Relaxed crystal structures

ZnGaAsS (Pca21), relaxed in HSE06+D3:
{"group": "Pca2_1", "cell": {"a": 6.699, "b": 7.729, "c": 6.381}, "sites": [["Ga", "4a", 0.0769, 0.125, 0], ["Zn", "4a", 0.0904, 0.623, 0.0236], ["As", "4a", 0.0843, 0.1332, 0.3771], ["S", "4a", 0.0815, 0.6201, 0.3929]]}

CdAlAsSe (Pca21), relaxed in HSE06+D3:
{"group": "Pca2_1", "cell": {"a": 7.089, "b": 8.253, "c": 6.696}, "sites": [["Al", "4a", 0.0836, 0.1144, 0], ["Cd", "4a", 0.0784, 0.6522, 0.0114], ["As", "4a", 0.1012, 0.1054, 0.3623], ["Se", "4a", 0.0628, 0.6339, 0.4055]]}

SiAs4Se8 (F-43m), relaxed in HSE06+D3:
{"group": "F-43m", "cell": {"a": 10.744}, "sites": [["Si", "4a", 0, 0, 0], ["As", "16e", 0.3851, 0.3851, 0.3851], ["Se", "16e", 0.1214, 0.1214, 0.1214], ["Se", "16e", 0.6205, 0.6205, 0.6205]]}

SiAs4Se8 (C2), relaxed in HSE06+D3:
{"group": "C2", "cell": {"a": 25.383, "b": 4.899, "c": 5.468, "beta": 89.47}, "sites": [["Si", "2a", 0, 0, 0], ["As", "4c", 0.1033, 0.4384, 0.0345], ["As", "4c", 0.1977, -0.0616, 0.0363], ["Se", "4c", 0.0466, 0.2631, 0.7301], ["Se", "4c", 0.0558, 0.7914, 0.2605], ["Se", "4c", 0.1514, 0.686, 0.7298], ["Se", "4c", 0.2616, 0.0671, 0.7388]]}

YZnAsO (P4/nmm), relaxed in HSE06+D3:
{"group": "P4/nmm", "origin": 2, "cell": {"a": 3.895, "c": 8.661}, "sites": [["Y", "2c", 0.25, 0.25, 0.3761], ["Zn", "2a", 0.75, 0.25, 0], ["As", "2c", 0.25, 0.25, 0.8152], ["O", "2b", 0.75, 0.25, 0.5]]}
